Relaxed point defects in Mg8ZnN6 (P63/mcm)

Each is one defect in a periodic cell, named by the atoms that it adds and removes. Nearby atoms may have rearranged, and its site needn't be the most stable one. Unless it was free, the lattice is the bulk crystal's, which may come from another functional.

One interstitial Mg atom (Mg49N36Zn6, charge +2), relaxed in r2SCAN:
91
Lattice="8.9121 5.1454 0 0 10.2908 0 0 0 12.1677" pbc="T T T"
N 2.97 5.155 0.013
N 2.977 8.604 0.011
N 2.984 11.989 0.023
N 8.894 12.023 0.03
N 8.896 8.584 0.054
N 5.886 10.305 0.097
Mg 4.954 5.162 0.946
Mg 7.892 6.823 0.945
Mg 5.025 8.4 0.87
Mg 1.773 10.302 0.9
Mg 5.02 12.205 0.866
Mg 7.9 13.775 0.949
Mg 2.024 3.439 0.991
Mg 2.012 6.877 0.994
Mg 7.884 10.317 0.979
Mg 3.975 10.305 2.133
Mg 8.909 8.57 2.929
Zn 0.013 0.01 3.048
Zn 2.994 5.155 3.011
N 4.946 5.158 3.021
N 7.932 6.851 3.026
N 4.904 8.672 2.977
N 2.088 10.301 2.987
N 4.903 11.936 2.976
Mg 8.91 12.035 2.976
N 7.929 13.756 3.032
Mg 5.931 3.428 3.125
N 1.95 3.517 3.065
N 1.954 6.799 3.066
N 7.989 10.303 3.073
Mg 5.935 6.882 3.16
Zn 6.131 10.301 3.195
Mg 2.89 1.871 3.381
Mg 2.892 8.442 3.383
Mg 1.904 3.572 5.14
Mg 4.889 5.152 5.103
Mg 1.916 6.747 5.143
Mg 7.963 6.871 5.106
Mg 4.992 8.636 5.119
Mg 1.921 10.304 5.117
Mg 4.994 11.979 5.118
Mg 7.949 13.749 5.112
Mg 7.98 10.296 5.154
N 2.957 1.736 5.912
N 2.959 8.577 5.904
N 0.007 0.014 6.047
N 5.931 3.427 5.996
N 5.932 6.886 5.97
N 5.946 10.302 6.035
N 2.95 5.156 6.113
N 8.91 8.596 6.146
N 8.911 12.007 6.131
Mg 0.982 1.707 7.04
Mg 3.93 3.449 7.019
Mg 6.94 5.163 7.018
Mg 3.942 6.859 7.02
Mg 0.976 8.599 7.039
Mg 6.911 8.597 7.046
Mg 3.972 10.301 7.027
Mg 6.919 11.995 7.041
Mg 1.012 5.159 7.121
N 0.98 1.708 9.109
N 3.938 3.443 9.085
Mg 5.93 3.436 9.127
Zn 2.962 5.152 9.072
N 6.938 5.152 9.075
Zn 8.907 5.15 9.096
N 3.939 6.857 9.086
N 0.982 8.592 9.103
N 6.916 8.598 9.112
Mg 8.906 8.585 9.057
N 3.97 10.298 9.099
Zn 5.931 10.296 9.097
N 6.913 11.992 9.107
Mg 8.905 12.013 9.077
Mg 2.965 1.716 9.171
N 0.998 5.151 9.161
Mg 5.931 6.871 9.176
Mg 2.967 8.59 9.168
Mg 3.912 3.52 11.144
Mg 6.959 5.146 11.144
Mg 3.898 6.792 11.148
Mg 0.936 1.734 11.174
Mg 1.008 5.153 11.219
Mg 0.941 8.575 11.168
Mg 6.954 8.625 11.17
Mg 3.991 10.294 11.216
Mg 6.943 11.984 11.163
N 5.948 3.476 12.086
N 8.866 5.154 12.129
N 5.947 6.839 12.066

One interstitial Zn atom (Mg48N36Zn7, charge +2), relaxed in r2SCAN:
91
Lattice="8.9121 5.1454 0 0 10.2908 0 0 0 12.1677" pbc="T T T"
N 2.977 5.156 0.009
N 8.9 8.582 0.027
N 5.921 10.3 0.024
N 8.902 12.024 0.041
Mg 4.94 5.153 0.946
Mg 7.912 6.842 0.938
Mg 4.963 8.502 0.863
Mg 1.892 10.298 0.888
Mg 7.899 10.302 0.944
Mg 4.961 12.104 0.863
Mg 7.904 13.77 0.937
Mg 2.02 3.441 0.967
Mg 2.03 6.883 0.97
Zn 3.961 10.304 2.454
Mg 0.004 3.422 2.936
Mg 0.009 6.894 2.918
N 1.951 3.529 3.047
Zn 3 5.16 3.001
N 4.949 5.156 3.024
Zn 8.892 5.156 2.998
N 1.958 6.798 3.049
N 7.933 6.858 3.024
N 4.912 8.656 3.007
N 2.062 10.305 3.023
N 8.015 10.306 3.049
N 4.905 11.956 3.007
N 7.931 13.751 3.023
Mg 5.936 3.433 3.075
Mg 5.938 6.875 3.061
Zn 6.178 10.304 3.177
Mg 2.869 1.898 3.421
Mg 2.877 8.423 3.443
Mg 1.899 3.591 5.137
Mg 4.905 5.159 5.102
Mg 1.893 6.724 5.139
Mg 7.942 6.861 5.103
Mg 5.015 8.611 5.14
Mg 1.894 10.309 5.139
Mg 7.987 10.308 5.144
Mg 5.003 11.991 5.14
Mg 7.947 13.741 5.101
N 2.95 1.743 5.883
N 2.952 8.569 5.867
N 5.934 3.427 6.008
N 5.934 6.883 6.014
N 5.952 10.3 6.023
N 2.946 5.156 6.109
N 8.908 5.155 6.054
N 8.908 8.601 6.119
N 8.907 12.003 6.136
Mg 0.968 1.722 7.042
Mg 3.924 3.453 7.023
Mg 6.944 5.151 7.025
Mg 3.922 6.857 7.022
Mg 0.975 8.592 7.043
Mg 3.965 10.294 7.021
Mg 6.923 11.992 7.05
Mg 1.005 5.149 7.129
Mg 6.934 8.608 7.05
N 0.975 1.706 9.102
N 3.939 3.442 9.083
Mg 5.929 3.434 9.121
Zn 2.964 5.149 9.085
N 6.938 5.149 9.088
Zn 8.907 5.149 9.092
N 3.939 6.854 9.082
Mg 5.931 6.869 9.11
N 0.977 8.59 9.102
N 6.916 8.595 9.111
Mg 8.906 8.584 9.111
N 3.967 10.294 9.077
Zn 5.931 10.295 9.1
N 6.912 11.993 9.111
Mg 8.903 12.011 9.088
Mg 2.963 1.717 9.2
N 0.999 5.151 9.163
Mg 2.963 8.584 9.216
Mg 3.92 3.508 11.149
Mg 3.931 6.792 11.149
Mg 0.945 1.717 11.173
Mg 1.022 5.16 11.215
Mg 6.955 5.154 11.156
Mg 0.937 8.586 11.172
Mg 6.927 8.608 11.172
Mg 3.999 10.301 11.181
Mg 6.932 11.986 11.173
N 2.967 1.725 12.091
N 5.936 3.455 12.128
N 5.94 6.853 12.133
N 2.969 8.583 12.078
N 8.891 5.156 12.161

One interstitial Zn atom (Mg48N36Zn7, charge +1, atomic moments summing to 0.6 μB), loosely relaxed in r2SCAN:
91
Lattice="8.9121 5.1454 0 0 10.2908 0 0 0 12.1677" pbc="T T T"
N 2.98 5.156 0.012
N 8.907 5.157 0.001
N 8.901 8.575 0.036
N 8.902 12.027 0.046
Mg 2.026 3.428 0.949
Mg 7.912 6.836 0.946
Mg 4.929 8.565 0.864
Mg 1.961 10.301 0.888
Mg 7.892 10.3 0.932
Mg 4.928 12.043 0.865
Mg 7.908 13.776 0.945
Mg 4.937 5.156 0.95
Mg 2.034 6.892 0.95
Zn 3.947 10.299 2.36
Mg 0.002 3.422 2.931
Mg 0.006 6.891 2.914
N 1.957 3.511 3.038
Zn 2.992 5.157 2.995
N 4.944 5.156 3.03
Zn 8.909 5.154 3.015
N 1.962 6.809 3.04
Mg 5.932 6.879 3.043
N 7.928 6.855 3.028
N 7.999 10.304 3.043
N 7.926 13.749 3.028
Mg 5.931 3.428 3.051
N 4.923 8.641 3.058
N 2.026 10.303 3.076
N 4.919 11.965 3.053
Zn 6.146 10.301 3.158
Mg 2.885 1.87 3.417
Mg 2.888 8.446 3.437
Mg 1.903 3.58 5.131
Mg 4.911 5.16 5.107
Mg 1.898 6.733 5.13
Mg 7.937 6.858 5.106
Mg 5.015 8.609 5.149
Mg 7.974 10.306 5.137
Mg 5.009 11.995 5.148
Mg 7.943 13.744 5.105
Mg 1.893 10.308 5.154
N 2.95 1.747 5.902
N 2.949 8.565 5.893
N 5.938 3.433 6.043
N 5.936 6.879 6.049
N 5.952 10.301 6.045
N 2.942 5.156 6.104
N 8.905 5.155 6.078
N 8.909 8.601 6.118
N 8.91 12 6.129
Mg 0.976 1.722 7.049
Mg 3.92 3.448 7.026
Mg 6.95 5.151 7.037
Mg 3.915 6.862 7.025
Mg 0.98 8.588 7.048
Mg 3.961 10.298 7.041
Mg 1.002 5.15 7.122
Mg 6.934 8.614 7.053
Mg 6.927 11.988 7.051
N 0.97 1.708 9.098
N 3.944 3.448 9.078
Mg 5.931 3.435 9.104
Zn 8.908 5.149 9.092
Zn 2.967 5.15 9.079
N 6.937 5.151 9.105
N 3.943 6.851 9.076
Mg 5.931 6.869 9.091
N 0.972 8.59 9.097
N 6.92 8.592 9.106
Mg 8.907 8.585 9.116
N 3.965 10.296 9.09
Zn 5.932 10.296 9.123
N 6.918 11.998 9.105
Mg 8.906 12.011 9.095
N 1 5.151 9.16
Mg 2.961 1.723 9.255
Mg 2.961 8.581 9.264
Mg 3.929 3.518 11.144
Mg 3.934 6.788 11.144
Mg 0.937 1.72 11.168
Mg 1.024 5.158 11.22
Mg 6.951 5.157 11.171
Mg 0.933 8.584 11.168
Mg 6.933 8.606 11.168
Mg 4.002 10.301 11.199
Mg 6.937 11.992 11.168
N 2.944 1.781 11.969
N 2.944 8.533 11.963
N 5.931 3.446 12.15
N 5.985 10.303 12.092
N 5.932 6.867 12.153

N in place of one Mg atom (Mg47N37Zn6, charge +1), loosely relaxed in r2SCAN:
90
Lattice="8.9121 5.1454 0 0 10.2908 0 0 0 12.1677" pbc="T T T"
N 2.942 5.142 0.017
N 0.023 10.286 0.006
N 5.962 10.272 0.08
N 5.94 13.713 0.138
N 2.972 8.577 0.154
Mg 1.901 3.437 0.872
Mg 4.94 5.217 0.927
Mg 1.872 6.792 0.943
Mg 5.069 8.507 0.927
Mg 4.856 11.994 0.925
Mg 8.014 10.202 0.951
Mg 1.944 10.418 0.953
Mg 8.038 13.673 0.956
Mg 7.992 6.917 1.054
Mg 2.951 8.597 2.747
Mg 5.965 13.723 2.777
N 1.736 3.619 2.978
N 4.936 5.105 3.028
Zn 3.071 5.333 2.984
N 2.001 6.892 3.033
N 4.962 8.519 3.029
N 8.631 10.005 2.994
N 1.982 10.323 3.027
Zn 5.332 10.311 3.02
N 4.853 12.093 3.029
N 7.925 13.65 3.026
Zn 8.895 15.409 3.014
N 7.938 6.787 3.062
Mg 5.991 6.808 3.191
Mg 2.839 1.803 3.36
Mg 0.067 6.895 3.418
N 0.684 4.214 3.576
Mg 4.927 5.053 5.119
Mg 2.125 6.884 5.13
Mg 8.033 6.872 5.075
Mg 4.904 8.563 5.13
Mg 7.951 10.043 5.112
Mg 1.929 10.173 5.094
Mg 5.035 12.065 5.118
Mg 7.827 13.818 5.102
Mg 1.795 3.549 5.231
N 2.93 1.742 5.845
N 8.91 11.969 5.832
N 5.917 6.831 5.979
N 5.947 10.267 5.993
N 2.956 5.141 6.076
N 8.905 15.403 6.082
N 2.973 8.565 6.201
N 5.93 13.708 6.176
N 8.871 8.534 6.361
Mg 0.892 8.551 7.044
Mg 3.991 10.347 7.024
Mg 6.992 11.91 7.021
Mg 1.011 1.603 7.058
Mg 3.87 3.419 7.051
Mg 6.955 5.217 7.068
Mg 0.992 5.269 7.073
Mg 4.018 6.762 7.081
Mg 6.83 8.503 7.073
Mg 2.968 8.57 8.919
Mg 8.903 8.56 8.874
Mg 5.939 13.703 8.98
N 0.989 1.675 9.094
N 3.944 3.433 9.116
Zn 2.953 5.137 9.105
N 6.939 5.128 9.139
N 0.986 5.154 9.091
N 3.935 6.836 9.136
N 0.983 8.572 9.11
N 6.899 8.56 9.116
N 3.977 10.284 9.107
Zn 5.946 10.273 9.111
N 6.921 11.971 9.115
Zn 8.904 15.419 9.108
Mg 5.922 6.835 9.325
Mg 2.968 11.996 9.304
Mg 8.901 12.012 9.337
Mg 0.874 1.7 11.13
Mg 1.011 5.067 11.119
Mg 3.978 3.504 11.188
Mg 6.998 5.098 11.228
Mg 3.851 6.865 11.196
Mg 6.994 8.599 11.154
Mg 1.055 8.658 11.182
Mg 3.995 10.194 11.196
Mg 6.868 11.97 11.224
N 2.952 1.734 12.048
N 0.004 6.834 12.025
N 5.934 6.855 12.049
N 0.002 3.415 12.084

N in place of one Mg atom (Mg47N37Zn6, charge +3), loosely relaxed in r2SCAN:
90
Lattice="8.9121 5.1454 0 0 10.2908 0 0 0 12.1677" pbc="T T T"
N 2.986 5.163 0.051
N 0.02 10.268 0.053
N 5.923 10.29 0.053
N 2.944 1.759 0.236
N 6.008 6.861 0.241
N 8.892 11.95 0.24
Mg 1.854 3.587 0.894
Mg 8.133 6.898 0.893
Mg 7.86 10.096 0.894
Mg 4.985 5.066 0.963
Mg 2.082 6.91 0.954
Mg 4.869 8.633 0.953
Mg 1.985 10.182 0.955
Mg 5.011 12.073 0.959
Mg 7.846 13.738 0.962
Mg 2.814 1.766 2.726
Mg 0.045 6.693 2.722
Mg 6.075 6.977 2.724
N 0.008 3.434 3.006
N 1.372 3.352 3.004
N 1.973 6.886 3.047
N 8.17 7.442 3.001
N 4.947 8.554 3.045
N 8.315 9.798 3.003
N 2.019 10.29 3.047
N 5.101 5.207 3.05
Zn 3.256 5.548 3.073
Zn 0.223 9.845 3.076
Zn 5.445 10.335 3.073
N 4.833 12.104 3.051
N 7.912 13.572 3.052
Mg 5.949 13.722 3.314
Mg 2.979 8.573 3.393
Mg 1.913 3.463 5.143
Mg 1.873 6.783 5.137
Mg 7.995 6.908 5.142
Mg 5.087 8.516 5.137
Mg 7.938 10.212 5.145
Mg 1.98 10.428 5.141
Mg 5.001 5.242 5.153
Mg 4.852 11.995 5.154
Mg 7.995 13.637 5.153
N 2.978 8.573 5.907
N 5.949 13.717 5.941
N 2.964 5.147 6.004
N 0.016 10.299 6.005
N 5.952 10.276 6.009
N 0.007 3.427 6.132
N 2.952 1.75 6.162
N 5.995 6.864 6.156
N 8.903 11.964 6.161
Mg 3.977 3.518 7.036
Mg 7.009 5.088 7.035
Mg 3.859 6.868 7.047
Mg 1.059 8.659 7.048
Mg 4.013 10.188 7.049
Mg 6.857 11.965 7.037
Mg 0.928 1.734 7.107
Mg 1.01 5.069 7.107
Mg 6.995 8.617 7.109
Mg 5.942 6.837 8.922
Mg 2.998 12.006 8.917
Mg 8.903 12.018 8.917
Zn 0.012 0.008 9.134
N 1.014 1.692 9.148
N 3.954 3.449 9.119
Zn 2.963 5.144 9.133
N 6.962 5.136 9.122
N 1 5.164 9.15
N 3.957 6.839 9.12
N 0.986 8.586 9.118
N 6.917 8.56 9.15
N 3.985 10.284 9.121
Zn 5.954 10.272 9.135
N 6.92 11.977 9.122
Mg 0.008 3.427 9.347
Mg 2.976 8.573 9.331
Mg 5.946 13.717 9.254
Mg 1.094 1.645 11.181
Mg 3.894 3.446 11.191
Mg 6.99 5.195 11.192
Mg 1.002 5.257 11.181
Mg 4.003 6.778 11.187
Mg 6.835 8.519 11.183
Mg 0.909 8.578 11.185
Mg 4.016 10.357 11.185
Mg 6.956 11.932 11.193
N 0.007 3.429 11.984
N 2.976 8.573 12.041
N 5.948 13.722 12.084

N in place of one Mg atom (Mg47N37Zn6, charge -1, atomic moments summing to 1.4 μB), loosely relaxed in r2SCAN:
90
Lattice="8.9121 5.1454 0 0 10.2908 0 0 0 12.1677" pbc="T T T"
N 5.917 6.905 0.018
N 5.95 10.322 0.002
N 3.063 1.863 0.063
N 8.91 12.027 0.061
N 3.142 8.345 0.599
Mg 1.961 3.502 0.919
Mg 7.955 6.832 0.939
Mg 4.912 5.129 1.02
Mg 7.899 10.297 0.969
Mg 5.033 12.105 0.979
Mg 7.844 13.858 1.002
Mg 1.905 6.659 1.066
Mg 5.198 8.637 1.074
Mg 2.88 11.866 2.611
Mg 2.931 8.632 2.836
N 1.987 3.401 2.991
N 7.93 6.843 3.016
Zn 0.116 10.304 2.959
N 7.898 10.313 3.039
N 4.9 12.017 3.028
Mg 8.874 12.054 3.008
Zn 2.938 5.114 3.113
N 4.912 5.163 3.075
N 1.962 6.841 3.082
Mg 5.947 6.858 3.076
N 4.97 8.601 3.086
Mg 8.904 8.579 3.096
Zn 5.918 10.341 3.091
N 7.897 13.784 3.058
Mg 5.91 3.436 3.262
N 1.978 10.275 3.278
Mg 2.025 3.341 5.072
Mg 4.887 5.213 5.143
Mg 7.959 6.801 5.094
Mg 1.972 6.898 5.127
Mg 4.905 8.605 5.129
Mg 7.885 10.33 5.107
Mg 4.812 11.944 5.094
Mg 7.991 13.787 5.121
Mg 1.989 10.312 5.218
N 5.911 3.445 5.984
N 8.906 8.565 6.005
N 2.954 5.152 6.075
N 5.92 6.873 6.128
N 5.915 10.3 6.079
N 8.892 12.02 6.145
N 8.893 5.157 6.155
N 2.961 8.58 6.183
N 2.964 1.723 6.273
Mg 3.965 3.495 7.049
Mg 1.012 5.071 7.022
Mg 6.933 5.13 7.043
Mg 6.958 8.614 7.032
Mg 6.843 12.02 7.017
Mg 0.916 1.71 7.106
Mg 3.875 6.881 7.092
Mg 0.992 8.638 7.107
Mg 3.998 10.24 7.122
Mg 2.971 1.751 8.962
Mg 5.921 6.893 8.997
Mg 8.898 11.998 8.964
N 3.951 3.477 9.111
N 0.986 5.131 9.101
Zn 2.95 5.164 9.109
N 6.893 5.167 9.094
N 3.933 6.869 9.146
N 0.927 8.593 9.147
N 6.944 8.594 9.108
Zn 5.949 10.292 9.129
N 6.911 12.005 9.111
N 1.003 1.672 9.189
Mg 5.93 3.442 9.214
Zn 8.859 5.173 9.152
N 3.986 10.33 9.171
Mg 0.027 3.388 9.341
Mg 2.933 8.619 9.311
Mg 3.917 3.478 11.183
Mg 0.998 5.213 11.158
Mg 6.884 5.214 11.163
Mg 4.024 6.75 11.189
Mg 6.895 8.598 11.172
Mg 0.739 8.667 11.2
Mg 4.005 10.547 11.221
Mg 6.96 12 11.191
Mg 1.128 1.485 11.329
N 2.876 8.7 11.532
N 5.927 3.473 12.09
N 2.951 5.187 12.146
N 8.724 5.158 12.077
N 8.9 8.618 12.097

N in place of one Mg atom (Mg47N37Zn6, charge -3), loosely relaxed in r2SCAN:
90
Lattice="8.9121 5.1454 0 0 10.2908 0 0 0 12.1677" pbc="T T T"
N 3.087 1.88 0.039
N 8.891 8.597 0.029
N 5.961 10.371 0.019
N 2.876 8.199 0.633
Mg 2.016 3.466 0.928
Mg 7.927 6.815 0.903
Mg 4.856 8.66 0.899
Mg 4.873 5.182 0.965
Mg 7.869 10.337 0.967
Mg 5.01 12.089 0.966
Mg 7.948 13.786 0.957
Mg 1.855 6.596 1.077
Mg 2.83 8.63 2.664
Mg 2.888 11.856 2.688
Mg 8.902 8.573 2.939
Zn 0.102 10.318 2.939
N 1.988 3.39 3.006
N 4.916 5.181 3.041
N 7.904 6.849 2.991
Mg 5.91 6.919 2.966
N 4.907 8.634 3.014
Zn 5.895 10.315 3.009
N 7.884 10.297 3.038
N 4.91 12.034 3.028
N 7.913 13.772 3.04
Mg 5.925 3.461 3.093
Zn 2.94 5.114 3.13
N 1.936 6.802 3.114
Mg 8.868 12.028 3.174
N 1.953 10.277 3.307
Mg 1.983 3.353 5.084
Mg 4.916 5.209 5.112
Mg 7.937 6.823 5.063
Mg 2.009 6.914 5.127
Mg 4.862 8.62 5.056
Mg 7.861 10.253 5.097
Mg 4.869 11.981 5.096
Mg 7.961 13.824 5.122
Mg 1.974 10.289 5.233
N 8.892 12.019 6.034
N 5.926 3.462 6.058
N 2.955 5.156 6.067
N 5.919 6.878 6.06
N 8.885 8.558 6.07
N 5.926 10.296 6.072
N 8.88 5.163 6.161
N 2.969 8.58 6.182
N 2.952 1.737 6.255
Mg 3.949 3.509 7.038
Mg 0.98 5.135 7.04
Mg 6.89 8.568 7.048
Mg 6.935 12.005 7.03
Mg 0.894 1.687 7.12
Mg 6.943 5.191 7.08
Mg 3.922 6.888 7.1
Mg 4.01 10.257 7.089
Mg 0.992 8.603 7.157
Mg 2.968 1.762 8.945
Mg 5.94 3.442 9.112
N 3.958 3.479 9.097
N 0.964 5.123 9.123
Zn 2.939 5.165 9.12
N 6.914 5.166 9.128
N 3.928 6.833 9.122
N 6.915 8.587 9.138
Zn 5.976 10.319 9.11
N 4.032 10.388 9.088
N 6.957 12.024 9.119
N 0.997 1.673 9.202
Mg 5.899 6.872 9.228
N 1.005 8.605 9.195
Mg 0.038 6.899 9.286
Mg 8.907 8.523 9.27
Zn 8.892 15.409 9.274
Mg 3.022 8.648 9.387
Mg 3.938 3.484 11.167
Mg 0.994 5.111 11.195
Mg 6.905 5.141 11.202
Mg 6.859 8.628 11.231
Mg 4.03 10.571 11.166
Mg 6.93 12.021 11.207
Mg 1.163 1.479 11.347
Mg 3.853 6.86 11.252
Mg 1.156 8.722 11.431
N 3.228 8.8 11.433
N 5.939 3.467 12.147
N 2.928 5.107 12.121
N 8.775 5.144 12.084
N 5.909 6.875 12.135
N 8.889 11.973 12.128

N in place of one Mg atom (Mg47N37Zn6, charge -2, atomic moments summing to 0.7 μB), loosely relaxed in r2SCAN:
90
Lattice="8.9121 5.1454 0 0 10.2908 0 0 0 12.1677" pbc="T T T"
N 5.925 6.903 0.024
N 3.058 1.855 0.063
N 8.89 12.023 0.083
N 3.197 8.391 0.659
Mg 1.958 3.515 0.907
Mg 7.952 6.828 0.928
Mg 4.897 5.15 1.004
Mg 1.956 6.768 1.038
Mg 7.898 10.294 0.969
Mg 5.03 12.079 0.953
Mg 7.855 13.846 0.982
Mg 5.169 8.658 1.084
Mg 2.877 11.86 2.585
Mg 2.949 8.634 2.779
Zn 0.124 10.291 2.949
N 1.987 3.397 2.98
N 7.936 6.832 3.011
N 7.903 10.309 3.041
N 4.9 12.012 3.013
Mg 8.884 12.047 2.971
N 7.895 13.776 3.047
Zn 2.923 5.124 3.084
N 4.907 5.161 3.067
N 1.959 6.841 3.091
Mg 5.95 6.855 3.056
N 4.994 8.596 3.116
Mg 8.904 8.573 3.081
Zn 5.922 10.335 3.099
Mg 5.906 3.435 3.235
N 1.985 10.27 3.272
Mg 2.029 3.342 5.058
Mg 4.886 5.21 5.138
Mg 7.96 6.801 5.089
Mg 1.973 6.903 5.121
Mg 4.908 8.598 5.134
Mg 7.892 10.335 5.108
Mg 4.812 11.948 5.083
Mg 7.983 13.781 5.113
Mg 1.996 10.309 5.208
N 5.908 3.443 5.995
N 8.911 8.565 6
N 2.955 5.148 6.076
N 8.891 5.16 6.146
N 5.926 6.871 6.134
N 5.916 10.302 6.077
N 2.963 8.581 6.179
N 8.891 12.022 6.155
N 2.963 1.729 6.251
Mg 1.018 5.068 7.025
Mg 6.932 5.132 7.048
Mg 6.965 8.62 7.038
Mg 6.838 12.015 7.023
Mg 0.926 1.712 7.11
Mg 3.957 3.491 7.058
Mg 3.872 6.884 7.097
Mg 0.997 8.647 7.105
Mg 3.99 10.243 7.128
Mg 2.981 1.744 9.01
Mg 5.917 6.897 9.011
Mg 8.897 12.006 8.951
N 3.948 3.478 9.118
N 0.988 5.138 9.109
Zn 2.96 5.176 9.13
N 6.887 5.169 9.097
N 3.937 6.872 9.136
N 0.913 8.602 9.123
N 6.949 8.597 9.115
N 6.911 12.005 9.112
N 1.005 1.675 9.195
Mg 5.929 3.442 9.227
Zn 8.857 5.17 9.163
N 3.987 10.331 9.161
Zn 5.934 10.294 9.153
Mg 0.032 3.394 9.373
Mg 2.923 8.619 9.375
Mg 3.916 3.479 11.193
Mg 1.006 5.248 11.173
Mg 6.879 5.217 11.167
Mg 3.984 6.827 11.207
Mg 0.787 8.643 11.205
Mg 6.88 8.599 11.184
Mg 6.958 11.992 11.19
Mg 1.137 1.461 11.34
Mg 3.939 10.413 11.275
N 2.833 8.634 11.487
N 5.923 3.472 12.088
N 2.95 5.194 12.145
N 8.723 5.151 12.069
N 8.899 8.62 12.087
N 5.963 10.321 12.166

N in place of one Zn atom (Mg48N37Zn5, charge +1), loosely relaxed in r2SCAN:
90
Lattice="8.9121 5.1454 0 0 10.2908 0 0 0 12.1677" pbc="T T T"
N 2.966 5.142 0
N 5.912 6.874 0.017
N 2.935 8.589 0.043
N 5.923 10.304 0.007
N 2.933 1.697 0.103
N 5.965 3.449 0.089
N 8.907 12.041 0.078
Mg 1.807 10.269 0.882
Mg 8.007 13.867 0.888
Mg 1.955 3.462 0.968
Mg 4.928 5.17 0.968
Mg 2.016 6.819 0.964
Mg 7.966 6.792 1.032
Mg 4.941 8.627 0.973
Mg 7.869 10.303 0.972
Mg 4.959 11.987 0.975
N 0.316 9.75 2.621
Mg 2.913 1.683 2.986
N 1.952 3.409 3.044
N 4.978 5.151 3.042
Mg 0.079 6.833 3.026
Mg 5.922 6.911 3.017
N 7.875 6.932 3.034
Mg 8.864 8.614 3.041
N 4.934 12.009 3.038
Mg 5.976 13.739 3.015
Zn 3.012 5.066 3.062
N 2.025 6.768 3.054
Mg 2.95 8.482 3.092
N 4.894 8.646 3.057
N 1.54 10.014 3.11
Zn 5.934 10.298 3.061
N 7.882 10.378 3.057
N 8.381 13.97 3.124
Mg 7.95 6.787 5.038
Mg 1.97 3.428 5.115
Mg 4.955 5.16 5.113
Mg 1.995 6.797 5.145
Mg 4.968 8.6 5.137
Mg 7.893 10.299 5.136
Mg 4.945 11.985 5.099
Mg 1.877 10.24 5.227
Mg 8.021 13.776 5.229
N 2.945 11.972 6.027
N 5.969 13.713 6.008
N 2.978 5.123 6.077
N 0.005 6.858 6.109
N 5.924 6.859 6.107
N 2.957 8.561 6.076
N 8.91 8.578 6.084
N 0 10.287 6.146
N 5.933 10.296 6.078
Mg 3.939 3.461 7.042
Mg 6.925 8.583 7.044
Mg 3.994 10.283 7.048
Mg 0.924 1.711 7.066
Mg 1.021 5.115 7.062
Mg 6.959 5.178 7.057
Mg 3.944 6.817 7.059
Mg 0.993 8.565 7.106
Mg 6.898 11.968 7.056
N 0.969 1.714 9.115
Mg 2.952 1.713 9.105
N 3.948 3.434 9.131
Mg 5.937 3.437 9.125
N 1.001 5.149 9.134
Zn 2.964 5.143 9.142
N 6.926 5.153 9.108
N 3.938 6.842 9.132
Mg 5.924 6.874 9.099
N 0.984 8.57 9.127
Mg 2.975 8.577 9.118
N 6.911 8.591 9.129
Mg 8.894 8.59 9.128
N 3.964 10.297 9.133
N 6.907 11.996 9.142
Mg 8.894 11.996 9.086
Zn 8.905 5.144 9.158
Zn 5.935 10.29 9.151
Mg 0.936 1.733 11.171
Mg 3.932 3.46 11.22
Mg 1.002 5.15 11.202
Mg 6.93 5.206 11.163
Mg 3.951 6.838 11.201
Mg 0.981 8.567 11.155
Mg 6.909 8.579 11.217
Mg 3.96 10.299 11.218
Mg 6.915 11.997 11.224
N 8.889 5.17 11.979
N 8.904 8.605 12.163

N in place of one Zn atom (Mg48N37Zn5, charge +3), loosely relaxed in r2SCAN:
90
Lattice="8.9121 5.1454 0 0 10.2908 0 0 0 12.1677" pbc="T T T"
N 2.97 5.145 0.001
N 5.944 10.292 0.014
N 5.96 6.862 0.078
N 2.957 8.588 0.065
N 8.903 8.553 0.06
N 2.961 11.993 0.075
N 8.906 12.03 0.074
N 5.962 13.722 0.067
Mg 7.973 6.778 0.845
Mg 1.883 10.292 0.838
Mg 7.968 13.808 0.85
Mg 1.994 3.469 0.971
Mg 4.912 5.146 0.97
Mg 2.003 6.827 0.974
Mg 4.962 8.61 0.971
Mg 7.898 10.29 0.969
Mg 4.972 11.984 0.975
N 0.004 0.009 3.042
Mg 2.932 1.74 3.031
N 1.993 3.45 3.041
Mg 5.939 3.482 3.047
Zn 2.971 5.145 3.042
N 4.932 5.151 3.039
N 8.22 6.358 3.044
N 1.992 6.846 3.044
Mg 5.932 6.821 3.041
Mg 0.043 6.872 3.038
Mg 2.938 8.547 3.049
N 4.958 8.593 3.044
N 1.392 10.291 3.039
Zn 5.944 10.296 3.043
N 7.913 10.285 3.041
N 4.959 12.002 3.046
N 8.222 14.245 3.044
Mg 0.043 3.4 3.052
Mg 2.005 3.461 5.111
Mg 4.912 5.154 5.11
Mg 2.002 6.829 5.114
Mg 4.97 8.6 5.117
Mg 7.891 10.291 5.113
Mg 4.964 11.985 5.117
Mg 7.967 6.78 5.245
Mg 1.885 10.295 5.237
Mg 7.975 13.807 5.242
N 5.961 6.854 6.028
N 2.96 8.594 6.014
N 8.907 8.558 6.014
N 2.954 11.988 6.023
N 8.905 12.021 6.014
N 5.961 13.729 6.01
N 2.971 5.143 6.081
N 5.94 10.29 6.071
N 0.003 0.002 6.169
Mg 3.944 3.455 7.048
Mg 3.941 6.831 7.047
Mg 6.911 8.614 7.049
Mg 6.906 11.969 7.044
Mg 0.987 1.717 7.089
Mg 1.025 5.14 7.05
Mg 6.933 5.137 7.089
Mg 0.992 8.571 7.083
Mg 4.004 10.291 7.053
Zn 0 -0.001 9.125
N 0.988 1.709 9.128
N 3.953 3.438 9.127
N 1.002 5.14 9.126
Zn 2.971 5.146 9.126
N 6.932 5.141 9.127
N 3.954 6.846 9.125
Mg 5.943 6.868 9.127
N 0.988 8.573 9.123
Mg 2.977 8.58 9.132
N 6.92 8.589 9.124
Mg 8.902 8.578 9.128
N 3.979 10.287 9.13
Zn 5.941 10.291 9.126
Mg 2.978 11.999 9.123
N 6.923 11.986 9.124
Mg 8.905 12 9.12
Mg 5.941 13.709 9.131
Mg 0.993 1.71 11.167
Mg 3.942 3.457 11.203
Mg 1.021 5.145 11.205
Mg 6.922 5.145 11.167
Mg 3.948 6.829 11.204
Mg 0.991 8.571 11.161
Mg 6.906 8.611 11.2
Mg 4.005 10.291 11.206
Mg 6.915 11.964 11.202
N 8.908 15.433 12.08
